Relaxed structures: R-3m YOF(0001) on P-3m1 La2O3(0001)

1 cell of YOF(0001) on 1 of La2O3(0001), with [11-20] along [11-20]; the film is strained by +3.6% and +3.6% in the plane and −3.1% along its normal. The learned potential PET-MAD placed the film on the substrate, for up to three pairs of terminations. DFT then relaxed up to 6 Å on each side of the interface, with the rest of the substrate held and the rest of the film rigid, and the same atoms of each slab alone.

The strained slab of R-3m YOF(0001) alone (6 F, 6 O and 6 Y atoms), relaxed in r2SCAN+rVV10:
18
Lattice="3.9241 0 0 -1.9621 3.3984 0 0 0 30.24" pbc="T T F"
F 0.013 2.268 6.7
Y 1.976 1.134 7.684
O 0.013 0.002 8.204
O 1.975 1.134 9.883
Y 0.013 0.002 10.401
F 0.013 2.268 11.391
F 0.013 0.002 12.772
Y 0.013 2.267 13.758
O 1.975 1.134 14.268
O 0.013 2.267 15.986
Y 1.975 1.135 16.495
F 0.013 0.002 17.483
F 1.975 1.135 18.853
Y 0.01 0.002 19.853
O 0.013 2.267 20.373
O 0.014 0.002 22.05
Y 0.012 2.265 22.577
F 1.978 1.138 23.56
